Relaxed structures from a DFT study of thiophene adsorbed on hydroxylated anatase TiO2(001), with 4.7 terminal OH per nm²

They can include metastable forms and reference structures, such as a clean host or a free molecule. Learned potentials proposed many of the starting structures, and made any amorphous part.

A slab (C4H16O78STi36), relaxed in r2SCAN+rVV10 with the first 63 atoms held:
135
Lattice="11.3252 0 0 0 11.3252 0 0 0 33" pbc="T T F"
H 8.209 0.358 5
H 1.219 0.565 5.51
H 5.074 3.08 5.616
O 7.602 0.597 5.709
H 11.316 2.146 5.725
O 0.296 0.587 5.818
O 3.492 0.589 5.821
H 3.692 1.567 5.768
H 7.426 2.144 5.76
O 11.254 3.138 5.788
O 4.137 3.077 5.883
O 7.269 3.125 5.881
O 0.017 5.879 6.621
O 3.733 5.895 6.627
O 7.56 5.909 6.598
O 11.28 9.149 6.622
O 3.805 9.166 6.598
O 7.571 9.197 6.658
Ti 11.31 4.165 7.205
Ti 3.755 10.856 7.22
Ti 7.536 10.867 7.233
Ti 3.772 4.221 7.28
Ti 7.527 4.213 7.252
Ti 11.322 10.812 7.269
Ti -0.001 7.499 7.414
Ti 3.772 7.538 7.405
Ti 7.549 7.511 7.417
O 9.453 11.131 7.65
O 5.666 11.151 7.643
O 1.909 3.917 7.657
O 9.411 4.004 7.693
O 5.644 4.198 7.778
O 5.663 7.532 7.775
O 9.434 7.519 7.785
O 1.884 7.566 7.78
O 1.871 10.9 7.752
O 3.765 3.738 9.233
O 7.541 3.722 9.218
O 11.323 3.737 9.187
O 7.551 11.246 9.197
O 11.315 11.25 9.237
O 3.781 11.277 9.204
O 3.774 7.502 9.328
O 7.546 7.479 9.333
O 11.324 7.494 9.337
Ti 1.874 3.714 9.639
Ti 9.431 3.734 9.633
Ti 5.655 11.305 9.639
Ti 9.438 11.298 9.65
Ti 5.659 3.75 9.663
Ti 1.887 7.501 9.727
Ti 5.658 7.518 9.728
Ti 9.437 7.51 9.728
Ti 1.89 11.271 9.658
O 1.877 1.839 10.058
O 5.665 1.846 10.059
O 9.434 1.844 10.06
O 1.883 5.615 10.093
O 5.657 5.631 10.125
O 9.435 5.617 10.103
O 1.894 9.389 10.119
O 5.66 9.404 10.093
O 9.427 9.398 10.096
O 5.646 11.285 11.608
O 9.447 11.295 11.639
O 1.882 3.722 11.671
O 5.669 3.723 11.694
O 9.415 3.726 11.675
O 1.882 7.511 11.673
O 5.66 7.518 11.698
O 9.434 7.509 11.689
O 1.88 11.292 11.655
Ti 1.883 9.412 12.041
Ti 5.66 9.409 12.031
Ti 9.436 9.415 12.032
Ti 5.654 1.83 12.081
Ti 1.886 1.858 12.107
Ti 9.429 1.867 12.093
Ti 1.88 5.607 12.094
Ti 5.668 5.59 12.124
Ti 9.428 5.6 12.124
O 3.77 9.41 12.437
O 7.548 9.412 12.424
O 11.324 9.386 12.441
O 3.767 1.839 12.528
O 7.549 1.804 12.506
O 11.312 1.832 12.54
O 3.778 5.622 12.529
O 11.32 5.585 12.533
O 7.537 5.627 12.575
O 5.667 1.452 13.983
O 1.893 6.008 13.992
O 1.881 9.421 13.999
O 9.438 9.426 13.981
O 5.662 9.457 13.982
O 1.888 1.69 14.076
O 9.407 1.732 14.086
O 5.63 5.788 14.119
O 9.448 5.84 14.068
Ti 7.55 9.403 14.345
Ti -0.001 9.402 14.358
Ti 3.774 9.423 14.353
Ti 3.785 1.41 14.51
Ti 7.543 1.392 14.48
Ti 11.315 1.453 14.51
Ti 0.006 6.06 14.501
Ti 3.77 6.092 14.481
Ti 7.555 6.053 14.563
O 3.795 7.772 15.126
O 7.54 7.773 15.13
O 11.296 7.76 15.11
O 7.59 11.054 15.137
O 11.298 11.117 15.066
O 3.747 11.052 15.162
O 4.04 2.471 15.916
O 7.19 2.506 15.903
O 0.235 5.016 15.917
O 3.414 4.962 15.9
O 11.307 2.47 16.047
H 3.84 3.45 15.976
O 7.609 5.056 16.005
H 0.088 4.039 16.063
H 7.551 4.065 16.061
H 2.471 4.954 16.143
H 6.251 2.507 16.163
H 0.108 1.984 16.879
H 1.875 8.496 17.164
C 1.278 9.311 17.551
H 10.632 8.309 17.683
H 2.792 10.912 17.709
C 11.212 9.209 17.834
C 1.785 10.548 17.834
C 10.687 10.371 18.324
S 0.57 0.253 18.465
H 9.673 10.579 18.624

A slab (C4H16O78STi36), relaxed in r2SCAN+rVV10 with the first 63 atoms held:
135
Lattice="11.3252 0 0 0 11.3252 0 0 0 33" pbc="T T F"
H 8.209 0.358 5
H 1.219 0.565 5.51
H 5.074 3.08 5.616
O 7.602 0.597 5.709
H 11.316 2.146 5.725
O 0.296 0.587 5.818
O 3.492 0.589 5.821
H 3.692 1.567 5.768
H 7.426 2.144 5.76
O 11.254 3.138 5.788
O 4.137 3.077 5.883
O 7.269 3.125 5.881
O 0.017 5.879 6.621
O 3.733 5.895 6.627
O 7.56 5.909 6.598
O 11.28 9.149 6.622
O 3.805 9.166 6.598
O 7.571 9.197 6.658
Ti 11.31 4.165 7.205
Ti 3.755 10.856 7.22
Ti 7.536 10.867 7.233
Ti 3.772 4.221 7.28
Ti 7.527 4.213 7.252
Ti 11.322 10.812 7.269
Ti -0.001 7.499 7.414
Ti 3.772 7.538 7.405
Ti 7.549 7.511 7.417
O 9.453 11.131 7.65
O 5.666 11.151 7.643
O 1.909 3.917 7.657
O 9.411 4.004 7.693
O 5.644 4.198 7.778
O 5.663 7.532 7.775
O 9.434 7.519 7.785
O 1.884 7.566 7.78
O 1.871 10.9 7.752
O 3.765 3.738 9.233
O 7.541 3.722 9.218
O 11.323 3.737 9.187
O 7.551 11.246 9.197
O 11.315 11.25 9.237
O 3.781 11.277 9.204
O 3.774 7.502 9.328
O 7.546 7.479 9.333
O 11.324 7.494 9.337
Ti 1.874 3.714 9.639
Ti 9.431 3.734 9.633
Ti 5.655 11.305 9.639
Ti 9.438 11.298 9.65
Ti 5.659 3.75 9.663
Ti 1.887 7.501 9.727
Ti 5.658 7.518 9.728
Ti 9.437 7.51 9.728
Ti 1.89 11.271 9.658
O 1.877 1.839 10.058
O 5.665 1.846 10.059
O 9.434 1.844 10.06
O 1.883 5.615 10.093
O 5.657 5.631 10.125
O 9.435 5.617 10.103
O 1.894 9.389 10.119
O 5.66 9.404 10.093
O 9.427 9.398 10.096
O 5.65 11.285 11.607
O 9.45 11.294 11.64
O 1.887 3.724 11.668
O 5.669 3.723 11.694
O 9.413 3.727 11.674
O 1.886 7.51 11.674
O 5.657 7.519 11.698
O 9.431 7.508 11.688
O 1.874 11.292 11.659
Ti 1.881 9.413 12.042
Ti 5.657 9.41 12.031
Ti 9.435 9.416 12.031
Ti 5.655 1.829 12.081
Ti 1.889 1.862 12.104
Ti 9.431 1.869 12.093
Ti 1.882 5.609 12.096
Ti 5.667 5.59 12.123
Ti 9.428 5.601 12.123
O 3.768 9.417 12.438
O 7.546 9.41 12.425
O 11.321 9.373 12.442
O 3.769 1.832 12.524
O 7.551 1.802 12.505
O 11.315 1.839 12.533
O 3.78 5.624 12.53
O 11.321 5.585 12.533
O 7.537 5.63 12.574
O 5.669 1.451 13.982
O 1.895 5.989 13.998
O 1.877 9.405 14
O 9.436 9.422 13.981
O 5.66 9.46 13.984
O 1.892 1.73 14.076
O 9.409 1.738 14.087
O 5.633 5.786 14.119
O 9.446 5.838 14.067
Ti 7.547 9.402 14.344
Ti 3.769 9.426 14.355
Ti 11.319 9.39 14.358
Ti 3.786 1.417 14.511
Ti 7.546 1.392 14.477
Ti 0 1.467 14.503
Ti 0.006 6.044 14.503
Ti 3.773 6.091 14.484
Ti 7.556 6.054 14.562
O 11.314 11.126 15.02
O 11.295 7.744 15.114
O 3.801 7.77 15.117
O 7.544 7.774 15.136
O 7.589 11.053 15.135
O 3.726 11.058 15.157
O 4.063 2.48 15.911
O 7.193 2.5 15.906
O 0.215 4.99 15.914
O 3.435 4.966 15.913
H 3.859 3.459 15.975
O 7.61 5.053 16.002
O 11.315 2.437 16.076
H 0.073 4.019 16.087
H 7.55 4.062 16.057
H 6.25 2.504 16.156
H 2.498 4.961 16.175
H 11.189 1.906 16.877
H 9.71 8.541 17.171
C 10.183 9.438 17.542
S 0.563 9.49 17.732
C 9.605 10.614 17.931
H 8.54 10.798 17.887
C 0.516 11.089 18.331
C 10.555 0.236 18.391
H 1.429 0.263 18.619
H 10.291 1.208 18.79

A slab (C4H16O78STi36), relaxed in r2SCAN+rVV10 with the first 63 atoms held:
135
Lattice="11.3252 0 0 0 11.3252 0 0 0 33" pbc="T T F"
H 8.209 0.358 5
H 1.219 0.565 5.51
H 5.074 3.08 5.616
O 7.602 0.597 5.709
H 11.316 2.146 5.725
O 0.296 0.587 5.818
O 3.492 0.589 5.821
H 3.692 1.567 5.768
H 7.426 2.144 5.76
O 11.254 3.138 5.788
O 4.137 3.077 5.883
O 7.269 3.125 5.881
O 0.017 5.879 6.621
O 3.733 5.895 6.627
O 7.56 5.909 6.598
O 11.28 9.149 6.622
O 3.805 9.166 6.598
O 7.571 9.197 6.658
Ti 11.31 4.165 7.205
Ti 3.755 10.856 7.22
Ti 7.536 10.867 7.233
Ti 3.772 4.221 7.28
Ti 7.527 4.213 7.252
Ti 11.322 10.812 7.269
Ti -0.001 7.499 7.414
Ti 3.772 7.538 7.405
Ti 7.549 7.511 7.417
O 9.453 11.131 7.65
O 5.666 11.151 7.643
O 1.909 3.917 7.657
O 9.411 4.004 7.693
O 5.644 4.198 7.778
O 5.663 7.532 7.775
O 9.434 7.519 7.785
O 1.884 7.566 7.78
O 1.871 10.9 7.752
O 3.765 3.738 9.233
O 7.541 3.722 9.218
O 11.323 3.737 9.187
O 7.551 11.246 9.197
O 11.315 11.25 9.237
O 3.781 11.277 9.204
O 3.774 7.502 9.328
O 7.546 7.479 9.333
O 11.324 7.494 9.337
Ti 1.874 3.714 9.639
Ti 9.431 3.734 9.633
Ti 5.655 11.305 9.639
Ti 9.438 11.298 9.65
Ti 5.659 3.75 9.663
Ti 1.887 7.501 9.727
Ti 5.658 7.518 9.728
Ti 9.437 7.51 9.728
Ti 1.89 11.271 9.658
O 1.877 1.839 10.058
O 5.665 1.846 10.059
O 9.434 1.844 10.06
O 1.883 5.615 10.093
O 5.657 5.631 10.125
O 9.435 5.617 10.103
O 1.894 9.389 10.119
O 5.66 9.404 10.093
O 9.427 9.398 10.096
O 5.648 11.285 11.607
O 9.443 11.295 11.638
O 1.882 3.722 11.669
O 5.668 3.723 11.694
O 9.418 3.725 11.676
O 1.88 7.511 11.673
O 5.658 7.518 11.698
O 9.432 7.508 11.689
O 1.877 11.293 11.657
Ti 1.879 9.413 12.043
Ti 5.654 9.409 12.031
Ti 9.432 9.414 12.03
Ti 5.654 1.829 12.08
Ti 1.887 1.861 12.105
Ti 9.431 1.865 12.095
Ti 1.881 5.609 12.095
Ti 5.667 5.59 12.123
Ti 9.43 5.599 12.124
O 3.766 9.415 12.437
O 7.544 9.409 12.424
O 11.319 9.386 12.44
O 3.767 1.836 12.527
O 7.551 1.808 12.506
O 11.315 1.83 12.541
O 3.779 5.623 12.528
O 11.321 5.585 12.533
O 7.538 5.626 12.576
O 5.668 1.443 13.978
O 1.895 6.002 13.992
O 1.875 9.417 13.999
O 9.433 9.428 13.98
O 5.658 9.455 13.982
O 1.891 1.717 14.08
O 9.409 1.71 14.087
O 5.632 5.788 14.118
O 9.449 5.844 14.068
Ti 7.543 9.399 14.344
Ti 3.766 9.427 14.355
Ti 11.312 9.402 14.357
Ti 3.787 1.416 14.512
Ti 7.543 1.386 14.475
Ti 0.002 1.453 14.511
Ti 0.009 6.059 14.502
Ti 3.771 6.094 14.483
Ti 7.556 6.051 14.561
O 3.795 7.773 15.121
O 7.541 7.771 15.136
O 11.306 7.76 15.111
O 7.578 11.048 15.138
O 11.317 11.116 15.067
O 3.733 11.057 15.161
O 4.072 2.487 15.903
O 7.191 2.496 15.903
O 0.235 5.016 15.919
O 3.421 4.967 15.906
O 11.301 2.472 16.047
H 3.858 3.463 15.97
O 7.612 5.048 15.999
H 6.246 2.507 16.147
H 0.084 4.04 16.063
H 7.55 4.057 16.054
H 2.481 4.957 16.158
H 11.062 2.006 16.865
H 9.426 8.413 17.191
C 9.985 9.261 17.564
H 0.677 8.36 17.696
H 8.394 10.787 17.719
C 0.055 9.233 17.838
C 9.42 10.476 17.835
C 0.526 10.426 18.308
S 10.586 0.249 18.443
H 1.532 10.689 18.594

A slab (C4H16O78STi36), relaxed in r2SCAN+rVV10 with the first 63 atoms held:
135
Lattice="11.3252 0 0 0 11.3252 0 0 0 33" pbc="T T F"
H 8.209 0.358 5
H 1.219 0.565 5.51
H 5.074 3.08 5.616
O 7.602 0.597 5.709
H 11.316 2.146 5.725
O 0.296 0.587 5.818
O 3.492 0.589 5.821
H 3.692 1.567 5.768
H 7.426 2.144 5.76
O 11.254 3.138 5.788
O 4.137 3.077 5.883
O 7.269 3.125 5.881
O 0.017 5.879 6.621
O 3.733 5.895 6.627
O 7.56 5.909 6.598
O 11.28 9.149 6.622
O 3.805 9.166 6.598
O 7.571 9.197 6.658
Ti 11.31 4.165 7.205
Ti 3.755 10.856 7.22
Ti 7.536 10.867 7.233
Ti 3.772 4.221 7.28
Ti 7.527 4.213 7.252
Ti 11.322 10.812 7.269
Ti -0.001 7.499 7.414
Ti 3.772 7.538 7.405
Ti 7.549 7.511 7.417
O 9.453 11.131 7.65
O 5.666 11.151 7.643
O 1.909 3.917 7.657
O 9.411 4.004 7.693
O 5.644 4.198 7.778
O 5.663 7.532 7.775
O 9.434 7.519 7.785
O 1.884 7.566 7.78
O 1.871 10.9 7.752
O 3.765 3.738 9.233
O 7.541 3.722 9.218
O 11.323 3.737 9.187
O 7.551 11.246 9.197
O 11.315 11.25 9.237
O 3.781 11.277 9.204
O 3.774 7.502 9.328
O 7.546 7.479 9.333
O 11.324 7.494 9.337
Ti 1.874 3.714 9.639
Ti 9.431 3.734 9.633
Ti 5.655 11.305 9.639
Ti 9.438 11.298 9.65
Ti 5.659 3.75 9.663
Ti 1.887 7.501 9.727
Ti 5.658 7.518 9.728
Ti 9.437 7.51 9.728
Ti 1.89 11.271 9.658
O 1.877 1.839 10.058
O 5.665 1.846 10.059
O 9.434 1.844 10.06
O 1.883 5.615 10.093
O 5.657 5.631 10.125
O 9.435 5.617 10.103
O 1.894 9.389 10.119
O 5.66 9.404 10.093
O 9.427 9.398 10.096
O 5.651 11.285 11.606
O 9.446 11.294 11.638
O 1.88 3.724 11.669
O 5.667 3.723 11.694
O 9.423 3.725 11.677
O 1.885 7.511 11.671
O 5.659 7.517 11.699
O 9.429 7.508 11.687
O 1.876 11.293 11.659
Ti 1.881 9.413 12.042
Ti 5.657 9.409 12.032
Ti 9.432 9.415 12.029
Ti 5.655 1.829 12.08
Ti 1.889 1.863 12.104
Ti 9.432 1.866 12.096
Ti 1.88 5.612 12.096
Ti 5.666 5.588 12.125
Ti 9.431 5.601 12.125
O 3.768 9.415 12.437
O 7.545 9.409 12.426
O 11.32 9.374 12.438
O 3.768 1.835 12.525
O 7.552 1.808 12.506
O 11.317 1.829 12.54
O 3.776 5.621 12.53
O 11.321 5.592 12.539
O 7.539 5.62 12.576
O 5.67 1.446 13.979
O 1.892 6.019 13.995
O 1.877 9.404 13.998
O 9.434 9.426 13.974
O 5.66 9.466 13.982
O 1.892 1.73 14.081
O 9.411 1.71 14.088
O 5.63 5.779 14.117
O 9.451 5.855 14.069
Ti 7.546 9.396 14.347
Ti 3.769 9.427 14.354
Ti 11.313 9.396 14.354
Ti 3.788 1.419 14.512
Ti 7.543 1.385 14.477
Ti 0.006 1.453 14.507
Ti 0.007 6.07 14.511
Ti 3.77 6.095 14.483
Ti 7.555 6.045 14.559
O 3.807 7.774 15.121
O 7.526 7.765 15.122
O 11.303 7.77 15.145
O 7.582 11.05 15.14
O 0.009 11.113 15.052
O 3.728 11.06 15.155
O 4.077 2.487 15.905
O 7.191 2.484 15.916
O 0.234 5.003 15.909
O 3.416 4.966 15.903
H 3.861 3.463 15.971
O 7.613 5.039 15.996
H 6.244 2.501 16.149
O 11.3 2.454 16.057
H 0.075 4.03 16.064
H 7.55 4.049 16.055
H 2.474 4.951 16.148
H 11.064 1.954 16.855
S 9.57 9.725 17.472
H 0.374 8.59 17.817
H 8.629 0.613 17.86
C 9.532 0.032 17.971
C 11.204 9.539 17.953
C 10.736 0.413 18.509
C 0.374 10.696 18.486
H 10.911 1.389 18.947
H 1.387 10.797 18.852
